Relaxed structures from a DFT study of interstitial C at the coincidence interface of Al3Sc(111) with Si-terminated 3C-SiC(111)

They can include metastable forms and reference structures, such as a clean host or a free molecule. Learned potentials proposed many of the starting structures, and made any amorphous part.

A slab (Al72C53Sc24Si52, net moment 1.1 μB), relaxed in r2SCAN with the first 42 atoms held:
201
Lattice="11.5584 0 0 -5.7792 10.0099 0 0 0 35.03" pbc="T T F"
Si 0.038 0.011 13.966
Si 3.166 0.738 13.956
Si 6.247 1.494 13.966
Si 9.35 2.297 14.007
Si 0.934 3.042 13.97
Si 4.047 3.822 13.999
Si 7.133 4.646 13.97
Si -1.353 5.386 13.966
Si 1.764 6.127 13.999
Si 4.901 6.952 13.999
Si -3.546 7.731 13.956
Si -0.467 8.432 13.956
Si 2.645 9.213 13.97
C 1.39 1.29 14.541
C 4.519 2.018 14.539
C -3.136 5.917 14.541
C -0.034 6.62 14.539
C 6.227 8.263 14.539
C -2.209 8.97 14.476
C 0.899 9.693 14.541
C 9.83 0.523 14.655
C 7.574 2.768 14.655
C -0.912 3.6 14.655
C 2.263 4.312 14.652
C 5.369 5.163 14.652
C 3.079 7.427 14.652
Al 4.756 1.57 16.538
Al -0.542 6.639 16.538
Al 6.497 8.692 16.538
Al 1.865 1.313 16.568
Al 10.68 1.352 16.554
Al 7.867 1.618 16.554
Al -2.055 3.921 16.554
Sc 6.381 3.928 16.563
Sc 0.688 4.052 16.563
Al -3.393 6.317 16.568
Sc 3.642 8.921 16.563
Al 0.681 9.271 16.568
Al 3.391 4.073 16.657
Al 5.011 6.259 16.657
Al 2.309 6.569 16.657
Sc -2.209 8.97 16.673
C -4.021 9.455 5.401
Si 2.908 0.55 6.458
Si 6.223 1.514 6.458
Si 9.376 2.296 6.467
Si 0.892 3.065 6.547
Si 3.974 3.794 6.465
Si 7.139 4.619 6.459
Si -1.331 5.402 6.473
Si 1.777 6.132 6.498
Si -3.599 7.936 6.457
Si -0.428 8.461 6.547
Si 2.71 9.244 6.474
Si -5.519 9.933 6.46
Si 4.894 6.896 6.868
C 9.873 0.483 6.973
C 4.403 1.98 6.963
C 7.574 2.809 7.035
C 5.331 5.1 7.037
C -3.125 5.967 6.971
C -0.89 3.607 7.067
C 2.229 4.357 7.082
C 0.022 6.66 7.077
C 3.127 7.423 7.052
C 0.93 9.739 7.063
C 1.32 1.34 7.198
C 6.177 8.139 7.198
C -2.141 8.944 7.192
Si 9.826 0.504 8.926
Si 4.434 2.012 8.913
Si 7.576 2.807 8.937
Si -3.108 5.916 8.924
Si 1.338 1.298 9.033
Si -0.886 3.591 8.967
Si 2.231 4.35 8.985
Si 5.348 5.102 8.995
Si 0.01 6.657 8.977
Si 3.127 7.436 9.01
Si -2.186 8.962 9.025
Si 0.914 9.746 8.963
Si 6.232 8.193 9.056
C 8.041 1.013 9.547
C 5.782 3.301 9.542
C 8.888 4.106 9.548
C 4.92 0.248 9.577
C -0.445 1.802 9.593
C 2.688 2.567 9.594
C 0.455 4.867 9.584
C 3.571 5.632 9.592
C 6.677 6.386 9.597
C -1.766 7.16 9.583
C 1.356 7.942 9.578
C 4.457 8.723 9.601
C -3.986 9.489 9.602
Si 4.917 0.243 11.464
Si 8.033 1.017 11.458
Si -0.445 1.796 11.48
Si 2.696 2.56 11.483
Si 5.791 3.302 11.462
Si 8.894 4.094 11.459
Si 0.445 4.867 11.48
Si 3.572 5.633 11.495
Si 6.681 6.396 11.489
Si -1.775 7.162 11.47
Si 1.347 7.939 11.481
Si 4.463 8.731 11.492
Si -3.982 9.494 11.484
C 0.013 0.014 12.076
C 3.14 0.77 12.059
C 6.263 1.515 12.062
C 9.345 2.304 12.097
C 0.895 3.083 12.083
C 4.028 3.843 12.098
C 7.114 4.584 12.078
C -1.342 5.363 12.071
C 1.793 6.139 12.097
C 4.896 6.923 12.098
C -3.555 7.684 12.06
C -0.426 8.444 12.051
C 2.696 9.231 12.084
Al 0.628 2.307 18.894
Sc 3.477 2.301 18.897
Al 6.431 2.31 18.888
Sc 9.351 2.298 18.925
Al 7.925 4.748 18.894
Al -0.737 4.821 18.887
Sc 6.506 7.219 18.896
Sc 0.731 7.384 18.896
Al 2.163 9.848 18.893
Al 5.022 9.772 18.888
Al 2.08 4.807 18.961
Al 5.036 4.755 18.961
Al -2.154 7.3 18.952
Al 3.601 7.341 18.961
Al -3.682 9.76 18.951
Al -0.786 9.853 18.951
Sc 6.466 0.645 21.25
Sc -2.194 5.625 21.25
Sc 0.668 0.624 21.25
Al 3.559 0.628 21.293
Al 9.355 0.623 21.282
Al -0.757 3.137 21.283
Al 2.107 3.135 21.282
Al 5.006 3.127 21.29
Al 7.902 3.132 21.282
Al 0.686 5.648 21.291
Sc 3.574 5.634 21.268
Al 6.47 5.614 21.282
Al -3.642 8.125 21.293
Al 5.03 8.128 21.292
Al -0.754 8.15 21.293
Al 2.142 8.153 21.282
Al -0.763 1.461 23.644
Al 2.123 1.459 23.648
Al 5.019 1.465 23.647
Al 7.907 1.467 23.642
Al -2.201 3.966 23.643
Al 3.573 3.965 23.645
Al -3.644 6.467 23.648
Al -0.759 6.469 23.646
Al 2.129 6.471 23.646
Al 5.022 6.468 23.645
Al -5.094 8.97 23.646
Al 0.684 8.978 23.647
Sc 0.684 3.965 23.655
Sc 6.466 3.966 23.654
Sc -2.204 8.972 23.664
Sc 3.574 8.973 23.655
Sc 3.575 2.298 25.976
Sc 9.354 2.298 25.978
Sc 0.685 7.304 25.977
Sc 6.465 7.303 25.977
Al 0.685 2.327 26.054
Al 6.464 2.325 26.051
Al -0.735 4.787 26.051
Al 2.105 4.786 26.052
Al 5.045 4.786 26.051
Al 7.885 4.787 26.053
Al -2.204 7.331 26.055
Al 3.575 7.333 26.052
Al -3.625 9.791 26.054
Al -0.783 9.793 26.055
Al 2.155 9.791 26.053
Al 4.996 9.792 26.051
Sc 0.685 0.631 28.339
Sc 6.466 0.631 28.338
Sc -2.203 5.634 28.338
Sc 3.576 5.635 28.336
Al 3.577 0.605 28.503
Al 9.356 0.603 28.503
Al -0.735 3.145 28.502
Al 2.109 3.146 28.501
Al 5.043 3.146 28.5
Al 7.887 3.148 28.502
Al 0.689 5.609 28.502
Al 6.467 5.611 28.504
Al -3.625 8.149 28.502
Al 2.152 8.149 28.502
Al -0.781 8.152 28.501
Al 4.997 8.151 28.5

A slab (Al72C53Sc24Si52, net moment 1 μB), relaxed in r2SCAN with the first 42 atoms held:
201
Lattice="11.5584 0 0 -5.7792 10.0099 0 0 0 35.03" pbc="T T F"
Si 0.038 0.011 13.966
Si 3.166 0.738 13.956
Si 6.247 1.494 13.966
Si 9.35 2.297 14.007
Si 0.934 3.042 13.97
Si 4.047 3.822 13.999
Si 7.133 4.646 13.97
Si -1.353 5.386 13.966
Si 1.764 6.127 13.999
Si 4.901 6.952 13.999
Si -3.546 7.731 13.956
Si -0.467 8.432 13.956
Si 2.645 9.213 13.97
C 1.39 1.29 14.541
C 4.519 2.018 14.539
C -3.136 5.917 14.541
C -0.034 6.62 14.539
C 6.227 8.263 14.539
C -2.209 8.97 14.476
C 0.899 9.693 14.541
C 9.83 0.523 14.655
C 7.574 2.768 14.655
C -0.912 3.6 14.655
C 2.263 4.312 14.652
C 5.369 5.163 14.652
C 3.079 7.427 14.652
Al 4.756 1.57 16.538
Al -0.542 6.639 16.538
Al 6.497 8.692 16.538
Al 1.865 1.313 16.568
Al 10.68 1.352 16.554
Al 7.867 1.618 16.554
Al -2.055 3.921 16.554
Sc 6.381 3.928 16.563
Sc 0.688 4.052 16.563
Al -3.393 6.317 16.568
Sc 3.642 8.921 16.563
Al 0.681 9.271 16.568
Al 3.391 4.073 16.657
Al 5.011 6.259 16.657
Al 2.309 6.569 16.657
Sc -2.209 8.97 16.673
Si 3.124 0.758 6.499
Si 6.238 1.525 6.498
Si 9.356 2.296 6.506
Si 0.903 3.071 6.504
Si 4.009 3.841 6.501
Si 7.128 4.599 6.502
Si -1.32 5.377 6.503
Si 1.789 6.153 6.502
Si 4.908 6.91 6.501
Si -3.543 7.683 6.5
Si -0.434 8.456 6.502
Si 2.686 9.226 6.498
Si -5.762 9.995 6.502
C 9.798 0.501 7.078
C 1.346 1.277 7.077
C 4.457 2.045 7.073
C 7.576 2.803 7.078
C -0.875 3.586 7.082
C 2.233 4.359 7.081
C 5.352 5.114 7.08
C -3.101 5.888 7.077
C 0.011 6.665 7.079
C 3.132 7.429 7.077
C 6.238 8.199 7.076
C -2.212 8.973 7.072
C 0.904 9.736 7.073
Si 9.799 0.502 8.98
Si 1.347 1.278 8.979
Si 4.459 2.041 8.976
Si 7.573 2.804 8.979
Si -0.878 3.586 8.982
Si 2.235 4.358 8.983
Si 5.348 5.115 8.982
Si -3.103 5.889 8.98
Si 0.012 6.664 8.98
Si 3.133 7.429 8.981
Si 6.239 8.201 8.979
Si -2.21 8.972 8.973
Si 0.907 9.736 8.977
C 4.908 0.243 9.569
C 8.023 1.008 9.582
C -0.432 1.793 9.583
C 2.68 2.564 9.582
C 5.793 3.318 9.584
C 8.898 4.089 9.583
C 0.456 4.87 9.586
C 3.573 5.633 9.59
C 6.675 6.399 9.584
C -1.769 7.172 9.572
C 1.357 7.94 9.583
C 4.465 8.714 9.584
C -3.988 9.489 9.571
Si 4.91 0.235 11.464
Si 8.025 1.012 11.477
Si -0.434 1.792 11.478
Si 2.688 2.557 11.479
Si 5.795 3.309 11.48
Si 8.9 4.087 11.478
Si 0.447 4.87 11.481
Si 3.571 5.634 11.489
Si 6.677 6.408 11.48
Si -1.775 7.173 11.465
Si 1.348 7.937 11.479
Si 4.472 8.721 11.48
Si -3.982 9.493 11.465
C 0.017 0.01 12.07
C 3.135 0.768 12.054
C 6.257 1.513 12.07
C 9.35 2.297 12.102
C 0.894 3.084 12.084
C 4.023 3.842 12.098
C 7.117 4.591 12.084
C -1.341 5.369 12.071
C 1.794 6.138 12.099
C 4.897 6.921 12.099
C -3.556 7.69 12.055
C -0.425 8.444 12.054
C 2.701 9.226 12.084
Al 0.628 2.305 18.889
Sc 3.477 2.302 18.892
Al 6.431 2.31 18.887
Sc 9.35 2.299 18.922
Al 7.925 4.748 18.895
Al -0.737 4.821 18.884
Sc 6.506 7.219 18.904
Al -2.154 7.3 18.949
Sc 0.732 7.383 18.895
Al -3.681 9.76 18.949
Al 2.163 9.849 18.892
Al 5.022 9.772 18.885
Al -0.787 9.853 18.95
Al 2.079 4.807 18.959
Al 5.036 4.755 18.963
Al 3.601 7.341 18.959
Sc 0.668 0.617 21.245
Sc 6.466 0.649 21.244
Sc -2.194 5.63 21.25
Al 3.561 0.632 21.288
Al 9.353 0.627 21.278
Al -0.756 3.137 21.272
Al 2.106 3.135 21.271
Al 5.008 3.131 21.293
Al 7.899 3.137 21.284
Sc 3.574 5.639 21.268
Al 6.47 5.615 21.3
Al 0.686 5.652 21.286
Al -3.641 8.124 21.294
Al 5.028 8.127 21.294
Al -0.756 8.154 21.287
Al 2.144 8.156 21.277
Al -0.755 1.454 23.621
Al 2.118 1.45 23.624
Al 5.014 1.465 23.642
Al 7.912 1.468 23.637
Al -2.192 3.962 23.622
Sc 0.684 3.962 23.645
Al 3.563 3.959 23.623
Al -0.761 6.478 23.641
Al 2.13 6.48 23.641
Al 0.684 8.986 23.635
Sc 3.57 8.978 23.648
Sc 6.467 3.947 23.693
Al -3.645 6.464 23.674
Al 5.024 6.465 23.668
Al -5.094 8.941 23.66
Sc -2.199 8.975 23.656
Sc 3.525 2.293 25.942
Sc 9.406 2.292 25.943
Al 0.686 2.303 26.009
Al -0.716 4.808 26.028
Al 2.087 4.808 26.029
Al 4.932 4.797 25.988
Al 8.001 4.799 25.989
Sc 0.686 7.336 25.962
Al -3.634 9.771 26.039
Al -0.767 9.837 26.044
Al 2.14 9.835 26.041
Al 5.007 9.772 26.036
Sc 6.466 7.224 26.107
Al -2.193 7.359 26.054
Al 3.566 7.363 26.051
Al 6.465 2.445 26.204
Sc 0.688 0.632 28.324
C 6.471 2.866 28.33
Al 6.469 4.99 28.337
Sc -2.171 5.669 28.328
Sc 3.549 5.669 28.324
Al 3.538 0.519 28.447
Sc 6.47 0.729 28.4
Al 9.395 0.516 28.452
Al -0.631 3.222 28.5
Al 2.012 3.219 28.495
Al 0.691 5.713 28.505
Al -3.594 8.196 28.492
Al -0.775 8.16 28.49
Al 2.15 8.157 28.493
Al 4.97 8.195 28.488
Al 4.585 3.063 28.626
Al 8.357 3.058 28.63

A slab (Al72C53Sc24Si52, net moment 1 μB), relaxed in r2SCAN with the first 42 atoms held:
201
Lattice="11.5584 0 0 -5.7792 10.0099 0 0 0 35.03" pbc="T T F"
Si 0.038 0.011 13.966
Si 3.166 0.738 13.956
Si 6.247 1.494 13.966
Si 9.35 2.297 14.007
Si 0.934 3.042 13.97
Si 4.047 3.822 13.999
Si 7.133 4.646 13.97
Si -1.353 5.386 13.966
Si 1.764 6.127 13.999
Si 4.901 6.952 13.999
Si -3.546 7.731 13.956
Si -0.467 8.432 13.956
Si 2.645 9.213 13.97
C 1.39 1.29 14.541
C 4.519 2.018 14.539
C -3.136 5.917 14.541
C -0.034 6.62 14.539
C 6.227 8.263 14.539
C -2.209 8.97 14.476
C 0.899 9.693 14.541
C 9.83 0.523 14.655
C 7.574 2.768 14.655
C -0.912 3.6 14.655
C 2.263 4.312 14.652
C 5.369 5.163 14.652
C 3.079 7.427 14.652
Al 4.756 1.57 16.538
Al -0.542 6.639 16.538
Al 6.497 8.692 16.538
Al 1.865 1.313 16.568
Al 10.68 1.352 16.554
Al 7.867 1.618 16.554
Al -2.055 3.921 16.554
Sc 6.381 3.928 16.563
Sc 0.688 4.052 16.563
Al -3.393 6.317 16.568
Sc 3.642 8.921 16.563
Al 0.681 9.271 16.568
Al 3.391 4.073 16.657
Al 5.011 6.259 16.657
Al 2.309 6.569 16.657
Sc -2.209 8.97 16.673
Si 3.124 0.758 6.498
Si 6.238 1.525 6.498
Si 9.356 2.296 6.506
Si 0.903 3.071 6.504
Si 4.009 3.841 6.501
Si 7.128 4.599 6.502
Si -1.32 5.377 6.503
Si 1.788 6.153 6.501
Si 4.908 6.91 6.501
Si -3.543 7.683 6.499
Si -0.434 8.456 6.501
Si 2.686 9.226 6.498
Si -5.762 9.995 6.502
C 9.798 0.501 7.078
C 1.346 1.277 7.077
C 4.457 2.045 7.073
C 7.576 2.803 7.077
C -0.875 3.586 7.082
C 2.233 4.359 7.081
C 5.352 5.114 7.08
C -3.101 5.888 7.077
C 0.011 6.665 7.079
C 3.132 7.429 7.077
C 6.238 8.199 7.076
C -2.212 8.973 7.072
C 0.904 9.736 7.073
Si 9.798 0.502 8.98
Si 1.347 1.277 8.979
Si 4.459 2.041 8.976
Si 7.572 2.804 8.979
Si -0.878 3.586 8.982
Si 2.235 4.358 8.983
Si 5.348 5.115 8.982
Si -3.103 5.889 8.98
Si 0.012 6.664 8.98
Si 3.133 7.429 8.981
Si 6.239 8.201 8.978
Si -2.21 8.972 8.973
Si 0.907 9.736 8.977
C 4.908 0.243 9.569
C 8.023 1.008 9.582
C -0.432 1.793 9.583
C 2.68 2.564 9.582
C 5.793 3.318 9.584
C 8.898 4.089 9.583
C 0.456 4.87 9.586
C 3.573 5.633 9.59
C 6.675 6.399 9.584
C -1.769 7.172 9.572
C 1.357 7.939 9.583
C 4.465 8.714 9.584
C -3.988 9.489 9.571
Si 4.91 0.235 11.464
Si 8.025 1.012 11.477
Si -0.434 1.792 11.477
Si 2.688 2.557 11.479
Si 5.795 3.31 11.48
Si 8.9 4.087 11.478
Si 0.447 4.87 11.481
Si 3.571 5.634 11.489
Si 6.677 6.408 11.48
Si -1.775 7.173 11.465
Si 1.348 7.937 11.479
Si 4.471 8.721 11.48
Si -3.982 9.493 11.465
C 0.017 0.01 12.07
C 3.135 0.768 12.054
C 6.256 1.513 12.07
C 9.35 2.297 12.102
C 0.894 3.084 12.084
C 4.023 3.842 12.098
C 7.117 4.591 12.084
C -1.341 5.368 12.071
C 1.794 6.138 12.099
C 4.897 6.921 12.099
C -3.556 7.69 12.055
C -0.425 8.444 12.054
C 2.701 9.226 12.084
Al 0.628 2.307 18.89
Sc 3.477 2.301 18.897
Al 6.43 2.309 18.889
Sc 9.35 2.297 18.922
Al 7.922 4.747 18.892
Al -0.737 4.821 18.884
Sc 6.506 7.218 18.894
Al -2.152 7.299 18.947
Sc 0.731 7.383 18.897
Al -3.682 9.761 18.947
Al 2.163 9.846 18.893
Al 5.022 9.77 18.885
Al -0.786 9.852 18.95
Al 2.08 4.806 18.965
Al 5.034 4.755 18.966
Al 3.6 7.34 18.966
Sc 0.671 0.62 21.238
Sc -2.196 5.628 21.237
Al 3.556 0.629 21.291
Sc 6.463 0.644 21.25
Al 9.355 0.617 21.277
Al -0.752 3.141 21.273
Al 2.109 3.134 21.284
Al 5.005 3.125 21.297
Al 7.897 3.136 21.277
Al 0.685 5.65 21.294
Sc 3.569 5.631 21.285
Al 6.465 5.612 21.283
Al -3.645 8.123 21.287
Al -0.755 8.148 21.292
Al 5.024 8.125 21.293
Al 2.139 8.154 21.289
Al -0.745 1.456 23.604
Al 2.127 1.457 23.644
Al 7.908 1.468 23.612
Al -2.2 3.985 23.603
Al -3.654 6.468 23.633
Al -0.761 6.473 23.643
Al -5.1 8.961 23.631
Al 5.019 1.444 23.655
Sc 0.689 3.968 23.662
Al 3.581 3.953 23.663
Sc 6.471 3.953 23.675
Al 2.12 6.485 23.664
Al 5.015 6.465 23.651
Sc -2.214 8.967 23.66
Al 0.667 8.991 23.654
Sc 3.563 8.986 23.675
Sc 9.405 2.327 25.916
Sc 3.581 2.282 25.996
Al -0.725 4.808 26.049
Al 7.891 4.823 26.015
Al -2.221 7.323 26.049
Sc 0.673 7.318 25.995
Sc 6.452 7.295 25.966
Al 5.029 9.779 26.017
Al 0.709 2.326 26.053
Al 6.455 2.294 26.081
Al 2.1 4.784 26.064
Al 5.056 4.768 26.091
Al 3.564 7.353 26.092
Al -3.641 9.782 26.051
Al -0.821 9.773 26.068
Al 2.121 9.8 26.085
C 7.898 1.458 27.279
Sc 0.638 0.615 28.329
Sc -2.241 5.604 28.325
Al 7.895 3.157 28.449
Sc 3.545 5.618 28.353
Al 3.484 0.563 28.518
Sc 6.362 0.573 28.47
Al 9.367 0.606 28.451
Al -0.745 3.14 28.511
Al 2.084 3.13 28.527
Al 0.661 5.598 28.527
Al 6.419 5.591 28.49
Al -3.68 8.118 28.506
Al -0.865 8.094 28.508
Al 4.956 8.122 28.486
Al 4.97 3.151 28.589
Al 2.122 8.088 28.585

A slab (Al72C53Sc24Si52, net moment 12.8 μB), relaxed in r2SCAN with the first 42 atoms held:
201
Lattice="11.5584 0 0 -5.7792 10.0099 0 0 0 35.03" pbc="T T F"
Si 0.038 0.011 13.966
Si 3.166 0.738 13.956
Si 6.247 1.494 13.966
Si 9.35 2.297 14.007
Si 0.934 3.042 13.97
Si 4.047 3.822 13.999
Si 7.133 4.646 13.97
Si -1.353 5.386 13.966
Si 1.764 6.127 13.999
Si 4.901 6.952 13.999
Si -3.546 7.731 13.956
Si -0.467 8.432 13.956
Si 2.645 9.213 13.97
C 1.39 1.29 14.541
C 4.519 2.018 14.539
C -3.136 5.917 14.541
C -0.034 6.62 14.539
C 6.227 8.263 14.539
C -2.209 8.97 14.476
C 0.899 9.693 14.541
C 9.83 0.523 14.655
C 7.574 2.768 14.655
C -0.912 3.6 14.655
C 2.263 4.312 14.652
C 5.369 5.163 14.652
C 3.079 7.427 14.652
Al 4.756 1.57 16.538
Al -0.542 6.639 16.538
Al 6.497 8.692 16.538
Al 1.865 1.313 16.568
Al 10.68 1.352 16.554
Al 7.867 1.618 16.554
Al -2.055 3.921 16.554
Sc 6.381 3.928 16.563
Sc 0.688 4.052 16.563
Al -3.393 6.317 16.568
Sc 3.642 8.921 16.563
Al 0.681 9.271 16.568
Al 3.391 4.073 16.657
Al 5.011 6.259 16.657
Al 2.309 6.569 16.657
Sc -2.209 8.97 16.673
Si 3.125 0.759 6.491
Si 6.238 1.525 6.494
Si 9.35 2.297 6.496
Si 0.903 3.071 6.495
Si 4.013 3.837 6.494
Si 7.124 4.604 6.495
Si -1.321 5.378 6.494
Si 1.794 6.149 6.494
Si 4.905 6.915 6.494
Si -3.543 7.685 6.491
Si -0.428 8.457 6.491
Si 2.685 9.226 6.495
Si -5.763 9.998 6.495
C 9.798 0.501 7.078
C 1.348 1.275 7.076
C 4.458 2.041 7.075
C 7.57 2.808 7.078
C -0.877 3.583 7.078
C 2.236 4.353 7.08
C 5.347 5.118 7.08
C -3.101 5.888 7.076
C 0.015 6.662 7.075
C 3.129 7.429 7.08
C 6.239 8.199 7.075
C -2.208 8.97 7.069
C 0.907 9.739 7.076
Si 9.799 0.501 8.98
Si 1.348 1.276 8.979
Si 4.459 2.039 8.978
Si 7.57 2.806 8.98
Si -0.878 3.584 8.98
Si 2.236 4.355 8.982
Si 5.346 5.117 8.982
Si -3.102 5.888 8.979
Si 0.013 6.662 8.978
Si 3.131 7.429 8.982
Si 6.24 8.2 8.978
Si -2.209 8.97 8.971
Si 0.908 9.738 8.979
C 4.908 0.242 9.569
C 8.024 1.011 9.582
C -0.432 1.792 9.582
C 2.68 2.562 9.582
C 5.791 3.319 9.583
C 8.899 4.088 9.581
C 0.456 4.868 9.583
C 3.571 5.634 9.59
C 6.676 6.398 9.582
C -1.768 7.171 9.569
C 1.356 7.94 9.582
C 4.465 8.714 9.583
C -3.987 9.488 9.569
Si 4.91 0.235 11.464
Si 8.025 1.013 11.477
Si -0.433 1.792 11.477
Si 2.688 2.557 11.479
Si 5.794 3.31 11.48
Si 8.9 4.087 11.477
Si 0.447 4.87 11.48
Si 3.571 5.634 11.489
Si 6.677 6.408 11.479
Si -1.775 7.173 11.464
Si 1.348 7.937 11.479
Si 4.472 8.721 11.48
Si -3.982 9.493 11.464
C 0.017 0.01 12.069
C 3.135 0.768 12.053
C 6.256 1.513 12.069
C 9.35 2.297 12.101
C 0.894 3.084 12.083
C 4.023 3.842 12.098
C 7.118 4.591 12.083
C -1.341 5.368 12.069
C 1.793 6.138 12.098
C 4.897 6.921 12.098
C -3.556 7.689 12.053
C -0.426 8.444 12.053
C 2.701 9.227 12.083
Al 0.628 2.307 18.89
Sc 3.477 2.301 18.897
Al 6.43 2.309 18.889
Sc 9.35 2.297 18.922
Al 7.923 4.747 18.892
Al -0.737 4.821 18.884
Sc 6.506 7.218 18.894
Al -2.152 7.298 18.947
Sc 0.732 7.383 18.897
Al -3.682 9.762 18.947
Al 2.163 9.846 18.894
Al 5.022 9.77 18.885
Al -0.786 9.853 18.95
Al 2.08 4.806 18.965
Al 5.034 4.755 18.966
Al 3.6 7.34 18.966
Sc 0.671 0.62 21.239
Sc -2.196 5.628 21.237
Al 3.556 0.629 21.291
Sc 6.463 0.644 21.25
Al 9.355 0.617 21.277
Al -0.752 3.14 21.273
Al 2.109 3.134 21.284
Al 5.005 3.125 21.297
Al 7.897 3.136 21.277
Al 0.686 5.65 21.294
Sc 3.569 5.631 21.285
Al 6.465 5.612 21.283
Al -3.644 8.124 21.287
Al -0.754 8.148 21.292
Al 5.025 8.125 21.293
Al 2.139 8.154 21.289
Al -0.744 1.456 23.603
Al 2.127 1.456 23.644
Al 7.908 1.468 23.612
Al -2.2 3.985 23.603
Al -3.654 6.468 23.633
Al -0.761 6.473 23.643
Al -5.1 8.961 23.632
Al 5.02 1.444 23.655
Sc 0.689 3.967 23.662
Al 3.581 3.953 23.664
Sc 6.471 3.953 23.674
Al 2.12 6.484 23.664
Al 5.015 6.465 23.651
Sc -2.213 8.967 23.66
Al 0.667 8.991 23.654
Sc 3.563 8.986 23.675
Sc 9.406 2.327 25.915
Sc 3.581 2.282 25.996
Al -0.725 4.809 26.049
Al 7.891 4.823 26.015
Al -2.221 7.323 26.048
Sc 0.673 7.318 25.995
Sc 6.451 7.295 25.966
Al 5.029 9.779 26.017
Al 0.709 2.326 26.053
Al 6.455 2.293 26.081
Al 2.1 4.784 26.064
Al 5.056 4.768 26.091
Al 3.564 7.353 26.093
Al -3.641 9.782 26.05
Al -0.821 9.773 26.068
Al 2.121 9.8 26.084
C 7.897 1.458 27.278
Sc 0.638 0.614 28.328
Sc -2.242 5.604 28.324
Al 7.894 3.156 28.449
Sc 3.544 5.617 28.353
Al 3.484 0.563 28.518
Sc 6.363 0.573 28.471
Al 9.367 0.606 28.451
Al -0.746 3.14 28.511
Al 2.083 3.129 28.526
Al 0.66 5.598 28.528
Al 6.419 5.591 28.49
Al -3.68 8.118 28.506
Al -0.865 8.095 28.507
Al 4.955 8.121 28.486
Al 4.97 3.151 28.59
Al 2.122 8.087 28.585
